Relaxed surfaces of PrNiGe2 (Cmcm)

Miller indices refer to the conventional cell with roughly a = 4.3 Å, b = 16.9 Å, c = 4.2 Å. A slab's termination, or an adsorbate's site, needn't be the most stable one. Unless it was free, the lattice is the bulk crystal's, which may come from another functional.

A (111) slab (32 Ge, 16 Ni and 16 Pr atoms), relaxed in r2SCAN:
64
Lattice="8.6341 0 0 2.1112 11.8108 0 0 0 27.3704" pbc="T T F"
Ge 5.029 7.563 7.971
Ge 5.527 10.271 7.998
Ge 8.7 0.613 8.694
Ge 9.765 6.472 8.731
Pr 1.783 3.423 8.932
Pr 2.706 9.385 8.918
Ni 2.297 0.214 9.082
Ni 3.382 6.335 9.108
Ge 7.466 2.529 9.63
Pr 6.883 5.645 9.649
Ni 6.319 8.737 9.601
Pr 7.931 11.516 9.644
Ni 5.207 2.823 9.827
Ge 8.546 8.349 9.826
Ge 3.49 1.507 10.619
Ge 4.048 4.65 10.599
Ge 4.607 7.532 10.74
Ge 5.118 10.441 10.728
Ge 8.811 3.65 11.583
Ge 9.853 9.573 11.676
Pr 0.699 0.554 11.827
Ni 2.463 3.281 11.934
Pr 1.758 6.461 11.862
Ni 3.499 9.199 12
Ni 5.117 5.862 12.384
Ni 6.175 11.754 12.39
Pr 5.821 2.698 12.595
Pr 6.897 8.594 12.654
Ge 7.408 5.466 12.767
Ge 8.459 11.387 12.772
Ge 2.998 1.664 13.649
Ge 3.515 4.566 13.648
Ge 4.063 7.573 13.722
Ge 4.58 10.475 13.722
Ge 7.754 0.753 14.599
Ge 8.805 6.673 14.603
Pr 0.682 3.545 14.716
Pr 1.757 9.441 14.776
Ni 1.404 0.386 14.981
Ni 2.462 6.277 14.986
Ni 4.079 2.94 15.371
Ni 5.116 8.859 15.437
Pr 5.82 5.678 15.508
Pr 6.88 11.586 15.544
Ge 6.359 2.566 15.694
Ge 7.402 8.49 15.787
Ge 2.461 1.698 16.643
Ge 2.971 4.608 16.63
Ge 3.53 7.489 16.771
Ge 4.089 10.632 16.752
Ge 7.666 3.79 17.545
Ni 2.372 9.317 17.544
Pr 8.282 0.623 17.726
Pr 9.329 6.494 17.722
Ge 8.747 9.61 17.74
Ni 1.26 3.403 17.769
Ni 3.171 0.114 18.289
Ni 4.196 5.804 18.263
Pr 5.796 8.716 18.438
Pr 4.872 2.754 18.452
Ge 6.447 5.667 18.64
Ge 7.512 11.526 18.677
Ge 2.051 1.868 19.373
Ge 2.549 4.576 19.4

A (131) slab with H added as an adsorbate (32 Ge, 1 H, 16 Ni and 16 Pr atoms), relaxed in r2SCAN with the first 32 atoms held:
65
Lattice="-4.5577 9.499 0 -11.998 0 0 0 0 25.0616" pbc="T T F"
Ni -12.698 4.209 7.002
Ni -6.699 4.209 7.002
Ge -11.132 8.243 7.065
Ge -5.133 8.243 7.065
Pr -9.769 5.388 7.22
Pr -3.77 5.388 7.22
Ge -11.093 2.53 7.267
Ge -5.094 2.53 7.267
Ge -8.327 2.564 7.28
Ge -2.328 2.564 7.28
Ge -12.791 6.453 7.467
Ge -6.792 6.453 7.467
Pr -14.255 9.282 7.568
Pr -8.256 9.282 7.568
Ni -6.717 0.888 7.986
Ni -0.718 0.888 7.986
Ni -9.701 2.878 9.262
Ni -3.702 2.878 9.262
Ge -14.2 6.949 9.648
Ge -8.201 6.949 9.648
Pr -12.706 4.01 9.768
Pr -6.707 4.01 9.768
Ge -11.246 1.212 9.912
Ge -8.128 1.209 9.91
Ge -5.247 1.212 9.912
Ge -2.129 1.209 9.91
Pr -11.227 7.897 10.187
Pr -5.228 7.897 10.187
Ge -9.706 4.957 10.278
Ge -3.707 4.957 10.278
Ni -14.219 9.055 10.711
Ni -8.22 9.055 10.711
Ni -12.654 1.422 11.844
Ni -6.661 1.422 11.837
Ge -11.164 5.508 12.307
Ge -5.177 5.523 12.3
Pr -9.653 2.572 12.367
Pr -3.647 2.584 12.371
Ge -15.647 9.25 12.65
Ge -9.63 9.267 12.633
Ge -6.754 9.268 12.639
Ge -12.735 9.26 12.652
Pr -14.165 6.462 12.793
Pr -8.175 6.465 12.78
Ge -12.672 3.516 12.928
Ge -6.665 3.525 12.896
Ni -11.164 7.588 13.326
Ni -5.219 7.595 13.35
Ni -9.602 0.094 14.548
Ni -3.583 0.15 14.538
Pr -6.611 1.189 14.991
Pr -0.639 1.162 15.003
Ge -8.073 4.017 15.025
Ge -2.072 4.028 15.103
Ge -9.692 7.993 15.24
Ge -15.765 7.949 15.276
Ge -12.566 7.93 15.291
Ge -6.694 7.855 15.32
Pr -11.059 5.113 15.41
Pr -5.133 5.122 15.364
Ge -9.734 2.216 15.482
Ge -3.744 2.267 15.496
Ni -14.179 6.271 15.561
Ni -8.312 6.182 15.787
H -9.293 5.789 16.9

A (131) slab with H added as an adsorbate (32 Ge, 1 H, 16 Ni and 16 Pr atoms), relaxed in r2SCAN with the first 32 atoms held:
65
Lattice="-4.5577 9.499 0 -11.998 0 0 0 0 25.0616" pbc="T T F"
Ni -12.698 4.209 7.002
Ni -6.699 4.209 7.002
Ge -11.132 8.243 7.065
Ge -5.133 8.243 7.065
Pr -9.769 5.388 7.22
Pr -3.77 5.388 7.22
Ge -11.093 2.53 7.267
Ge -5.094 2.53 7.267
Ge -8.327 2.564 7.28
Ge -2.328 2.564 7.28
Ge -12.791 6.453 7.467
Ge -6.792 6.453 7.467
Pr -14.255 9.282 7.568
Pr -8.256 9.282 7.568
Ni -6.717 0.888 7.986
Ni -0.718 0.888 7.986
Ni -9.701 2.878 9.262
Ni -3.702 2.878 9.262
Ge -14.2 6.949 9.648
Ge -8.201 6.949 9.648
Pr -12.706 4.01 9.768
Pr -6.707 4.01 9.768
Ge -11.246 1.212 9.912
Ge -8.128 1.209 9.91
Ge -5.247 1.212 9.912
Ge -2.129 1.209 9.91
Pr -11.227 7.897 10.187
Pr -5.228 7.897 10.187
Ge -9.706 4.957 10.278
Ge -3.707 4.957 10.278
Ni -14.219 9.055 10.711
Ni -8.22 9.055 10.711
Ni -12.652 1.428 11.839
Ni -6.655 1.42 11.852
Ge -11.171 5.524 12.288
Ge -5.176 5.536 12.293
Pr -9.649 2.573 12.373
Pr -3.651 2.575 12.372
Ge -15.626 9.261 12.646
Ge -12.753 9.265 12.646
Ge -9.628 9.261 12.646
Ge -6.763 9.279 12.626
Pr -14.176 6.47 12.802
Pr -8.181 6.473 12.808
Ge -12.673 3.529 12.906
Ge -6.671 3.524 12.91
Ni -11.177 7.602 13.312
Ni -5.212 7.627 13.338
Ni -9.594 0.063 14.582
Ni -3.598 0.101 14.597
Pr -0.617 1.182 14.949
Pr -6.621 1.175 14.982
Ge -8.085 3.988 15.096
Ge -2.072 4.012 15.115
Pr -11.104 5.069 15.344
Pr -5.097 5.051 15.348
Ge -6.524 7.738 15.341
Ge -15.783 7.938 15.332
Ge -12.539 7.891 15.302
Ge -9.788 7.941 15.328
Ge -9.744 2.204 15.497
Ge -3.781 2.278 15.476
Ni -8.243 6.215 15.574
Ni -14.183 6.259 15.563
H -7.035 9.35 15.783

A (131) slab with H added as an adsorbate (32 Ge, 1 H, 16 Ni and 16 Pr atoms), relaxed in r2SCAN with the first 32 atoms held:
65
Lattice="-4.5577 9.499 0 -11.998 0 0 0 0 25.0616" pbc="T T F"
Ni -12.698 4.209 7.002
Ni -6.699 4.209 7.002
Ge -11.132 8.243 7.065
Ge -5.133 8.243 7.065
Pr -9.769 5.388 7.22
Pr -3.77 5.388 7.22
Ge -11.093 2.53 7.267
Ge -5.094 2.53 7.267
Ge -8.327 2.564 7.28
Ge -2.328 2.564 7.28
Ge -12.791 6.453 7.467
Ge -6.792 6.453 7.467
Pr -14.255 9.282 7.568
Pr -8.256 9.282 7.568
Ni -6.717 0.888 7.986
Ni -0.718 0.888 7.986
Ni -9.701 2.878 9.262
Ni -3.702 2.878 9.262
Ge -14.2 6.949 9.648
Ge -8.201 6.949 9.648
Pr -12.706 4.01 9.768
Pr -6.707 4.01 9.768
Ge -11.246 1.212 9.912
Ge -8.128 1.209 9.91
Ge -5.247 1.212 9.912
Ge -2.129 1.209 9.91
Pr -11.227 7.897 10.187
Pr -5.228 7.897 10.187
Ge -9.706 4.957 10.278
Ge -3.707 4.957 10.278
Ni -14.219 9.055 10.711
Ni -8.22 9.055 10.711
Ni -12.667 1.419 11.852
Ni -6.654 1.41 11.866
Ge -11.167 5.506 12.279
Ge -5.167 5.524 12.282
Pr -9.643 2.558 12.394
Pr -3.647 2.573 12.377
Ge -15.658 9.247 12.613
Ge -12.742 9.253 12.646
Ge -9.636 9.26 12.665
Ge -6.762 9.266 12.66
Pr -14.171 6.459 12.793
Pr -8.174 6.462 12.777
Ge -12.665 3.522 12.922
Ge -6.664 3.522 12.901
Ni -11.178 7.58 13.284
Ni -5.195 7.594 13.305
Ni -9.651 0.033 14.509
Ni -3.617 0.073 14.597
Pr -6.656 1.216 15.046
Pr -0.636 1.18 14.986
Ge -8.082 4.087 14.984
Ge -2.078 4.015 15.126
Pr -11.105 5.085 15.331
Pr -5.112 5.075 15.341
Ge -15.796 7.928 15.297
Ge -12.537 7.911 15.271
Ge -9.815 7.943 15.286
Ge -6.538 7.912 15.305
Ge -3.749 2.224 15.5
Ge -9.702 2.139 15.646
Ni -14.168 6.27 15.558
Ni -8.179 6.3 15.559
H -8.66 1.811 16.795

A (131) slab with S added as an adsorbate (32 Ge, 16 Ni, 16 Pr and 1 S atoms), relaxed in r2SCAN with the first 32 atoms held:
65
Lattice="-4.5577 9.499 0 -11.998 0 0 0 0 25.0616" pbc="T T F"
Ni -12.698 4.209 7.002
Ni -6.699 4.209 7.002
Ge -11.132 8.243 7.065
Ge -5.133 8.243 7.065
Pr -9.769 5.388 7.22
Pr -3.77 5.388 7.22
Ge -11.093 2.53 7.267
Ge -5.094 2.53 7.267
Ge -8.327 2.564 7.28
Ge -2.328 2.564 7.28
Ge -12.791 6.453 7.467
Ge -6.792 6.453 7.467
Pr -14.255 9.282 7.568
Pr -8.256 9.282 7.568
Ni -6.717 0.888 7.986
Ni -0.718 0.888 7.986
Ni -9.701 2.878 9.262
Ni -3.702 2.878 9.262
Ge -14.2 6.949 9.648
Ge -8.201 6.949 9.648
Pr -12.706 4.01 9.768
Pr -6.707 4.01 9.768
Ge -11.246 1.212 9.912
Ge -8.128 1.209 9.91
Ge -5.247 1.212 9.912
Ge -2.129 1.209 9.91
Pr -11.227 7.897 10.187
Pr -5.228 7.897 10.187
Ge -9.706 4.957 10.278
Ge -3.707 4.957 10.278
Ni -14.219 9.055 10.711
Ni -8.22 9.055 10.711
Ni -12.661 1.415 11.855
Ni -6.652 1.413 11.855
Ge -11.159 5.52 12.281
Ge -5.17 5.525 12.281
Pr -9.661 2.569 12.384
Pr -3.649 2.582 12.369
Ge -12.745 9.268 12.642
Ge -15.641 9.26 12.652
Ge -9.607 9.271 12.655
Ge -6.745 9.274 12.666
Pr -14.169 6.475 12.772
Pr -8.169 6.465 12.789
Ge -12.645 3.508 12.936
Ge -6.699 3.522 12.913
Ni -11.152 7.607 13.264
Ni -5.184 7.594 13.285
Ni -3.579 0.093 14.601
Ni -14.164 9.484 14.573
Pr -6.558 1.179 14.996
Ge -2.164 4.083 14.974
Pr -0.602 1.247 15.104
Ge -8.038 4.062 15.063
Ge -12.483 7.885 15.247
Pr -5.107 5.084 15.339
Ge -9.784 7.942 15.292
Ge -6.523 7.922 15.293
Ge -3.844 7.922 15.299
Pr -11.108 5.027 15.389
Ge -9.537 2.069 15.533
Ge -3.715 2.248 15.509
Ni -14.162 6.311 15.541
Ni -8.162 6.292 15.56
S -11.05 2.742 17.064

A (131) slab with S added as an adsorbate (32 Ge, 16 Ni, 16 Pr and 1 S atoms), relaxed in r2SCAN with the first 32 atoms held:
65
Lattice="-4.5577 9.499 0 -11.998 0 0 0 0 25.0616" pbc="T T F"
Ni -12.698 4.209 7.002
Ni -6.699 4.209 7.002
Ge -11.132 8.243 7.065
Ge -5.133 8.243 7.065
Pr -9.769 5.388 7.22
Pr -3.77 5.388 7.22
Ge -11.093 2.53 7.267
Ge -5.094 2.53 7.267
Ge -8.327 2.564 7.28
Ge -2.328 2.564 7.28
Ge -12.791 6.453 7.467
Ge -6.792 6.453 7.467
Pr -14.255 9.282 7.568
Pr -8.256 9.282 7.568
Ni -6.717 0.888 7.986
Ni -0.718 0.888 7.986
Ni -9.701 2.878 9.262
Ni -3.702 2.878 9.262
Ge -14.2 6.949 9.648
Ge -8.201 6.949 9.648
Pr -12.706 4.01 9.768
Pr -6.707 4.01 9.768
Ge -11.246 1.212 9.912
Ge -8.128 1.209 9.91
Ge -5.247 1.212 9.912
Ge -2.129 1.209 9.91
Pr -11.227 7.897 10.187
Pr -5.228 7.897 10.187
Ge -9.706 4.957 10.278
Ge -3.707 4.957 10.278
Ni -14.219 9.055 10.711
Ni -8.22 9.055 10.711
Ni -12.667 1.418 11.842
Ni -6.677 1.431 11.821
Ge -11.178 5.527 12.307
Ge -5.192 5.526 12.286
Pr -9.65 2.571 12.364
Pr -3.648 2.566 12.373
Ge -15.643 9.26 12.635
Ge -9.651 9.279 12.609
Ge -6.758 9.262 12.642
Ge -12.722 9.242 12.666
Pr -14.175 6.46 12.784
Pr -8.185 6.47 12.798
Ge -12.672 3.512 12.915
Ge -6.667 3.516 12.903
Ni -5.182 7.598 13.313
Ni -11.114 7.575 13.429
Ni -9.638 0.119 14.534
Ni -3.586 0.089 14.57
Pr -6.625 1.194 14.984
Pr -0.627 1.172 14.998
Ge -8.093 4.029 14.993
Ge -2.095 4 15.062
Ge -15.765 7.946 15.292
Ge -12.648 7.948 15.272
Ge -6.603 7.866 15.266
Pr -11.12 5.088 15.432
Pr -5.116 5.088 15.353
Ge -9.734 8.042 15.398
Ge -9.728 2.228 15.484
Ge -3.748 2.234 15.489
Ni -14.198 6.235 15.555
Ni -8.109 6.185 15.802
S -9.69 6.654 17.246
